Relaxed crystal structures

Sr2CuWO6 (I4/m), relaxed in HSE06:
{"group": "I4/m", "cell": {"a": 5.398, "c": 8.521}, "sites": [["Sr", "4d", 0, 0.5, 0.25], ["Cu", "2a", 0, 0, 0], ["W", "2b", 0, 0, 0.5], ["O", "4e", 0, 0, 0.2759], ["O", "8h", 0.2092, 0.2993, 0]]}
